Relaxed surfaces of CuInTe2 (I-42d)

Miller indices refer to the conventional cell with roughly a = 6.2 Å, c = 12.5 Å. A slab's termination, or an adsorbate's site, needn't be the most stable one. Unless it was free, the lattice is the bulk crystal's, which may come from another functional.

A (110) slab with CO added as an adsorbate (CCu4In4OTe8), relaxed in r2SCAN with the first 8 atoms held:
18
Lattice="7.6412 0 0 -2.5577 7.2004 0 0 0 21.2475" pbc="T T F"
Te 2.402 6.169 5.846
Te 0.105 2.754 5.902
In 7.268 0.111 6.683
Cu 2.278 3.817 6.674
Te 3.849 2.506 8.142
Cu 1.529 7.088 8.092
In -1.178 3.576 8.266
Te -1.005 6.384 8.483
Te 2.81 6.378 10.275
In 2.654 3.564 10.482
Te 0.024 2.529 10.608
Cu -2.29 7.121 10.637
In 3.437 0.08 12.089
Cu -1.19 3.526 12.693
Te 3.931 2.725 12.837
Te -1.435 6.122 12.848
C -0.349 2.907 14.207
O 0.142 2.589 15.181

A (110) slab with CO added as an adsorbate (CCu4In4OTe8), relaxed in HSE06+D4 with the first 8 atoms held:
18
Lattice="7.6412 0 0 -2.5577 7.2004 0 0 0 21.2475" pbc="T T F"
Te 2.402 6.169 5.846
Te 0.105 2.754 5.902
In 7.268 0.111 6.683
Cu 2.278 3.817 6.674
Te 3.849 2.506 8.142
Cu 1.529 7.088 8.092
In -1.178 3.576 8.266
Te -1.005 6.384 8.483
Te 2.804 6.345 10.264
In 2.647 3.558 10.436
Te 0.041 2.537 10.554
Cu -2.303 7.113 10.623
In 3.434 0.075 12.013
Cu -1.207 3.543 12.599
Te 3.905 2.701 12.76
Te -1.403 6.137 12.833
C -0.324 2.855 14.116
O 0.205 2.505 15.047
